Relaxed structures: amorphous Al55Mg31Si14 oxide

A learned potential made each cell by melting and quenching, and set its density. DFT then relaxed only the atoms.

A cell of the glass (Al18Mg10O47Si5), relaxed in r2SCAN:
80
Lattice="9.9001 0 0 0 9.9001 0 0 0 9.9001" pbc="T T T"
O 3.936 8.654 0.144
O 0.101 9.041 0.158
O 6.47 5.424 0.319
O 1.834 3.922 0.443
Al 0.84 0.701 0.506
O 5.196 0.872 0.477
Si 0.513 7.572 0.657
O 9.093 6.612 0.767
O 6.645 8.138 0.887
Al 3.528 0.324 1.133
Si 8.052 2.509 1.234
O 3.866 6.102 1.19
O 9.083 3.781 1.302
O 9.148 1.245 1.736
Mg 5.037 2.543 1.694
O 1.872 0.034 1.856
Mg 2.717 4.846 2.066
Mg 5.481 5.717 2.22
O 1.132 7.375 2.173
O 6.872 2.51 2.301
Mg 8.93 5.423 2.408
O 4.1 1.065 2.735
Al 6.777 8.151 2.697
O 4.472 4.078 2.763
O 7.412 6.53 3.042
Al 1.432 8.842 3.105
O 7.347 9.761 3.156
Si 8.772 0.659 3.273
O 5.279 7.878 3.59
O 9.81 9.452 3.795
Mg 6.31 1.438 4.026
O 2.369 4.851 4.013
O 9.438 4.845 4.186
O 8.534 1.901 4.271
Al 3.525 0.655 4.36
Al 3.894 3.86 4.429
O 2.354 9.242 4.519
O 5.445 2.861 4.95
O 2.912 2.254 5.023
Mg 8.134 6.371 5.04
O 5.075 0.113 5.079
Al 1.075 5.338 5.141
Si 5.329 8.385 5.162
Al 8.898 3.381 5.309
O 4.563 5.039 5.687
O 0.031 6.962 5.721
O 6.87 8.079 5.722
Mg 0.537 9.026 5.755
O 0.759 3.567 5.862
O 7.592 4.618 5.893
Al 5.951 4.043 6.083
O 4.264 7.744 6.159
Si 1.886 2.469 6.31
O 1.105 1.07 6.588
O 2.039 5.824 6.619
Al 3.704 6.202 6.68
O 8.462 2.424 6.844
O 8.992 9.509 7.122
Al 7.479 8.648 7.338
Al 9.492 1.235 7.561
O 2.724 2.966 7.588
Mg 0.467 6.303 7.705
O 5.947 3.812 7.836
Mg 7.923 3.896 7.985
O 7.765 7.184 8.237
O 6.332 9.68 8.242
O 4.186 6.086 8.43
O 9.544 4.738 8.511
Mg 5.914 1.849 8.766
O 0.168 1.905 9.183
Al 5.2 4.797 9.166
Al 2.845 2.884 9.317
O 1.569 6.989 9.428
O 7.534 2.48 9.618
Al 0.218 3.697 9.734
O 4.464 3.337 9.826
Al 3.339 7.008 9.754
Al 5.625 9.198 9.764
O 2.536 1.265 9.875
Al 7.521 6.798 9.884

A cell of the glass (Al18Mg10O47Si5), relaxed in r2SCAN:
80
Lattice="9.9001 0 0 0 9.9001 0 0 0 9.9001" pbc="T T T"
O 7.365 2.706 0.2
O 3.728 7.146 0.263
Al 5.9 3.64 0.405
Si 0.3 4.336 0.362
O 1.511 9.116 0.41
O 6.159 5.451 0.497
Mg 1.697 7.06 0.532
Al 7.83 1.121 0.756
O 1.635 5.147 0.809
Mg 4.211 1.512 1.311
O 2.432 2.457 1.254
Al 4.953 6.517 1.358
O 6.491 0.409 1.57
O 9.421 0.743 1.601
O 9.603 3.709 1.749
Si 0.617 9.452 1.728
O 5.056 3.258 1.898
Mg 3.104 4.1 2.111
O 0.298 7.963 2.304
O 5.951 7.581 2.462
Mg 0.905 2.248 2.588
O 4.153 0.123 2.708
O 4.117 5.714 2.722
Al 5.82 9.345 2.822
O 1.559 0.227 2.898
Al 8.975 4.372 3.249
O 7.333 4.973 3.392
Al 6.82 6.631 3.741
Si 2.929 9.638 3.701
Mg 5.821 3.626 3.843
O 0.249 5.588 3.809
Al 9.88 7.34 3.961
O 3.141 8.096 3.959
O 9.394 2.913 4.164
O 1.991 3.413 4.16
Al 3.893 6.559 4.302
O 8.171 7.561 4.296
O 4.509 2.252 4.431
O 6.145 9.577 4.564
O 7.083 2.204 4.752
O 5.597 6.532 5.026
O 2.603 0.607 5.067
Al 1.381 4.901 5.076
Al 5.697 1.25 5.202
Al 2.973 2.391 5.22
Si 8.591 2.089 5.316
O 2.837 5.726 5.314
O 9.06 0.533 5.442
O 0.742 7.963 5.434
Mg 7.748 8.91 5.667
Mg 0.971 9.828 6.018
O 5.621 4.016 6.103
O 0.354 5.393 6.494
Al 5.828 5.646 6.631
O 8.82 2.704 6.798
O 5.281 1.368 6.921
O 3.009 2.885 6.91
Al 0.508 7.094 6.985
Al 4.735 3.099 7.283
O 8.936 8.177 7.388
Mg 8.968 4.462 7.592
O 7.322 5.636 7.62
O 4.595 6.06 7.701
O 6.515 9.08 7.666
O 1.276 0.574 7.841
O 3.634 8.774 7.796
Al 4.958 0.032 8.015
Mg 9.619 1.647 8.265
O 1.675 7.183 8.329
Al 3.484 7.094 8.364
Si 7.891 8.778 8.515
Al 2.415 9.652 8.847
O 4.697 3.344 9.022
O 8.375 0.323 9.109
Mg 2.634 2.736 9.068
O 0.597 3.235 9.089
O 3.866 0.749 9.333
Al 7.463 6.049 9.336
O 9.07 5.301 9.551
O 7.625 7.734 9.692

A cell of the glass (Al18Mg11O46Si4), relaxed in r2SCAN:
79
Lattice="9.8226 0 0 0 9.8226 0 0 0 9.8226" pbc="T T T"
O 7.545 4.11 0.084
O 7.794 1.323 0.179
Si 4.102 2.436 0.29
Al 8.706 2.855 0.451
O 5.062 3.662 0.503
O 0.627 7.3 0.645
Mg 4.777 9.458 0.608
O 3.11 5.74 0.744
O 0.463 0.139 0.822
Mg 1.466 1.837 1.03
Al 1.436 5.771 1.095
O 5.933 6.318 1.116
O 3.474 1.696 1.641
Al 6.374 4.332 1.563
Si 0.3 8.575 1.625
O 4.15 8.025 1.752
O 9.752 2.948 1.897
Al 7.485 6.966 1.91
Mg 7.662 0.534 2.015
Al 4.268 6.24 1.984
O 8.538 8.465 2.119
O 5.816 0.154 2.332
O 7.08 2.712 2.407
O 7.922 5.33 2.408
O 0.881 5.402 2.717
O 5.106 4.705 2.807
Al 9.293 4.358 2.907
O 1.26 8.49 2.932
Mg 4.642 1.527 3.233
Al 4.951 8.661 3.155
O 6.378 7.52 3.457
O 3.545 6.411 3.718
Si 7.325 2.5 4.002
O 3.799 9.669 4.006
Mg 1.625 6.651 4.084
O 8.102 1.06 4.344
Al 2.103 9.345 4.257
O 8.586 3.533 4.41
Al 4.549 5.118 4.396
O 5.851 2.436 4.654
O 1.451 1.016 4.901
Si 6.568 7.132 5.074
Mg 9.721 2.104 5.216
O 3.582 3.994 5.364
O 5.879 5.728 5.372
O 8.173 7.232 5.442
O 1.738 8.113 5.447
O 0.775 5.402 5.476
O 5.943 8.462 5.794
Mg 7.615 9.53 5.81
Al 2.058 4.379 6.144
Mg 4.867 2.651 6.331
Al 9.273 6.187 6.372
Al 2.093 1.215 6.594
O 3.809 1.039 6.73
O 1.252 2.845 6.697
Al 1.635 8.203 7.202
Mg 4.603 8.98 7.255
O 7.787 0.558 7.497
O 1.153 0.067 7.551
O 6.351 2.936 7.641
O 8.423 5.289 7.647
O 0.222 7.206 7.641
O 2.384 4.85 7.761
O 3.173 7.776 7.851
Al 6.908 4.485 8.263
O 5.674 5.751 8.31
Al 6.673 1.426 8.595
Al 1.357 3.63 8.583
Mg 3.654 6.024 8.615
Mg 9.424 0.556 8.727
O 5.676 8.599 8.927
Al 9.358 6.317 9.046
O 0.13 2.442 9.098
O 5 1.274 9.34
Al 6.282 7.045 9.302
O 2.662 2.715 9.387
O 0.545 4.941 9.63
O 7.962 7.036 9.819

A cell of the glass (Al18Mg10O47Si5), relaxed in r2SCAN:
80
Lattice="9.9001 0 0 0 9.9001 0 0 0 9.9001" pbc="T T T"
Al 3.609 9.655 0.02
O 7.569 3.434 0.233
O 3.205 7.932 0.156
Mg 1.371 7.23 0.381
Al 7.548 7.637 0.401
O 9.524 8.512 0.591
O 9.81 1.553 0.669
O 2.831 3.229 0.997
Si 4.279 2.532 1.092
Mg 6.466 5.125 1.262
O 4.13 0.852 1.414
Al 8.851 2.83 1.401
Al 1.654 4.499 1.35
O 8.14 6.311 1.413
O 6.987 8.843 1.61
Mg 8.839 0.058 1.873
O 2.339 5.966 2.014
O 5.277 3.232 2.155
O 0.189 3.846 2.225
O 8.037 1.879 2.604
O 5.36 6.455 2.619
Al 6.354 7.887 2.913
Al 3.571 6.745 3.028
O 3.235 8.538 2.991
O 7.328 4.519 3.069
Al 8.487 5.885 3.071
Al 4.373 0.131 3.189
Al 6.59 2.652 3.332
O 0.08 9.124 3.616
O 5.82 1.057 3.789
O 7.856 7.518 3.851
O 9.807 5.647 4.139
O 3.171 1.049 4.151
Al 0.168 3.951 4.158
O 5.381 8.677 4.164
Mg 5.804 5.203 4.332
Mg 1.926 9.287 4.259
O 1.764 3.352 4.483
O 3.902 6.031 4.71
Si 8.895 8.549 4.652
O 6.148 3.328 4.968
Si 2.551 2.155 5.187
Al 6.303 9.849 5.197
O 8.122 9.898 5.225
O 8.991 3.241 5.478
O 6.94 5.66 5.874
Mg 4.445 7.584 5.927
O 1.509 1.153 5.957
O 9.395 7.745 5.984
O 2.31 8.258 5.953
Mg 9.445 1.444 6.206
O 3.659 2.95 6.177
Al 5.408 2.589 6.326
Al 7.816 4.266 6.415
Mg 3.271 5.078 6.379
O 6.238 8.471 6.521
O 5.696 0.912 6.581
Al 1.067 7.18 6.654
O 1.413 5.465 7.024
Mg 7.599 7.063 6.973
Mg 1.869 9.659 7.359
O 6.611 3.308 7.549
O 4.111 6.489 7.557
O 8.859 5.089 7.709
Al 6.342 9.634 7.934
O 9.855 0.513 7.965
O 0.743 3.121 8.227
Si 0.476 4.713 8.204
O 0.899 7.93 8.244
O 7.778 8.344 8.578
Al 9.443 8.921 8.8
O 4.923 9.127 8.831
O 7.121 1.064 8.851
Al 4.575 7.295 9.038
O 2.368 0.663 9.062
Al 0.851 1.618 9.118
Si 6.658 2.582 9.071
O 5.073 2.636 9.544
O 0.95 5.255 9.703
O 6.046 6.65 9.782

A cell of the glass (Al18Mg10O45Si4), relaxed in r2SCAN:
77
Lattice="9.7439 0 0 0 9.7439 0 0 0 9.7439" pbc="T T T"
Al 2.962 5.811 0.047
Mg 4.733 3.061 0.271
O 6.634 2.897 0.465
O 9.177 3.179 0.512
O 2.937 7.531 0.506
O 8.132 0.668 0.668
O 5.635 7.851 0.704
O 1.625 4.755 0.878
O 4.374 4.984 0.905
O 1.65 0.596 1.06
O 7.479 5.719 1.312
O 9.655 7.64 1.283
O 3.929 1.924 1.64
Mg 1.624 8.397 1.895
Mg 7.625 3.896 2.04
Si 2.525 1.367 2.209
Al 8.807 6.422 2.153
Al 7.8 0.695 2.45
Al 6.125 7.869 2.356
Al 1.438 4.344 2.551
Al 4.404 5.207 2.71
O 6.294 9.547 2.791
O 1.623 2.599 2.887
Mg 5.386 1.64 3.027
O 7.266 2.232 2.955
O 9.609 5.01 3.082
O 2.703 5.427 3.244
O 2.739 0.212 3.309
O 9.204 0.198 3.349
O 5.416 6.545 3.256
O 4.945 3.67 3.539
O 7.875 7.369 3.462
O 0.963 7.701 3.882
O 7.264 4.662 4.08
Mg 0.497 1.573 4.314
Al 9.127 8.457 4.258
Al 2.03 6.484 4.57
Al 6.787 6.403 4.713
Si 5.943 3.972 4.817
Al 9.164 4.648 4.907
Mg 2.891 9.377 5.192
O 9.446 2.991 5.361
O 3.285 7.34 5.421
O 1.125 5.29 5.495
O 5.302 5.26 5.591
O 6.054 7.629 5.755
O 1.163 0.492 5.893
O 6.305 2.832 5.851
O 8.246 5.899 5.861
O 8.66 8.8 5.923
O 4.181 0.682 6.117
Al 4.657 6.765 6.382
Al 0.418 8.927 6.837
Mg 0.006 2.026 7.025
Mg 7.019 8.592 7.053
Al 1.244 5.756 7.21
O 1.15 7.446 7.175
Al 6.471 3.084 7.578
Al 8.102 5.769 7.618
Si 4.511 0.775 7.653
O 9.608 4.941 8.049
O 7.943 2.117 8.074
O 6.737 4.752 8.085
O 4.946 2.291 8.178
O 4.541 6.856 8.159
O 5.599 9.416 8.18
O 2.371 5.039 8.324
O 7.778 7.315 8.407
O 0.234 9.703 8.409
O 1.333 2.42 8.493
O 3.283 0.156 8.652
Al 1.65 0.796 9.06
Al 0.806 3.945 9.24
Al 4.361 8.287 9.252
Mg 6.234 6.15 9.536
Mg 8.793 8.592 9.587
Si 7.999 2.17 9.728

A cell of the glass (Al18Mg10O47Si5), relaxed in r2SCAN:
80
Lattice="9.9001 0 0 0 9.9001 0 0 0 9.9001" pbc="T T T"
O 2.593 4.212 0.422
O 6.981 5.132 0.365
O 2.577 0.64 0.55
O 9.757 8.646 0.699
O 4.767 7.016 0.839
Mg 0.682 0.5 0.896
Al 8.526 4.554 0.931
O 6.926 8.141 0.963
O 9.498 6.018 1.055
Al 6.358 6.42 1.342
O 1.877 7.043 1.281
O 7.439 0.849 1.619
Si 0.303 7.377 1.624
O 5.072 9.765 1.646
Al 3.765 1.066 1.781
O 4.196 2.749 1.818
Si 3.113 3.98 1.95
Al 3.473 6.99 2.038
Si 6.599 9.341 2.051
O 0.101 1.445 2.441
O 8.036 3.519 2.358
O 3.646 5.355 2.643
Al 8.37 1.833 2.812
O 1.862 3.559 2.879
O 6.815 6.01 2.951
O 2.673 0.827 3.182
O 0.083 7.416 3.234
Al 1.397 2.03 3.443
O 7.152 8.826 3.435
O 3.212 7.969 3.546
Al 7.139 4.445 3.688
Mg 8.11 7.098 4.098
Mg 1.748 6.72 4.23
Al 3.433 9.567 4.289
O 4.998 0.438 4.397
O 8.031 1.409 4.448
O 5.908 3.57 4.541
O 8.458 5.025 4.703
O 0.87 2.036 5.126
Al 5.255 2.056 5.137
Mg 6.768 9.619 5.188
O 2.271 5.368 5.634
O 3.698 2.697 5.688
O 2.499 0.091 5.806
Al 9.151 1.561 5.76
Mg 4.167 4.678 5.907
O 7.291 7.732 5.898
O 1.063 7.504 6.013
O 4.898 6.523 6.248
Al 2.283 1.905 6.258
O 6.219 1.274 6.426
Al 8.585 4.602 6.37
Al 1.141 9.144 6.546
O 9.437 0.022 6.583
Si 1.389 6.063 6.799
Si 6.4 6.724 6.805
O 8.836 2.884 6.911
O 7.105 5.23 7.048
O 0.004 5.354 7.176
O 1.579 2.483 7.793
Al 5.668 1.285 8.038
O 4.414 4.512 7.983
O 2.099 6.272 8.224
Mg 4.037 6.546 8.182
O 3.948 1.356 8.277
O 1.419 9.341 8.258
Al 9.833 2.677 8.4
O 6.203 7.147 8.375
Mg 6.221 4.406 8.638
Mg 9.377 9.228 8.638
O 4.072 8.552 8.741
Mg 3.247 3.198 8.786
Al 2.982 9.865 8.877
O 6.55 2.506 9.028
O 6.562 9.887 8.966
O 9.202 1.204 9.319
Al 5.633 8.377 9.509
O 9.592 3.844 9.645
Al 7.491 1.273 9.787
Mg 1.185 5.411 9.766
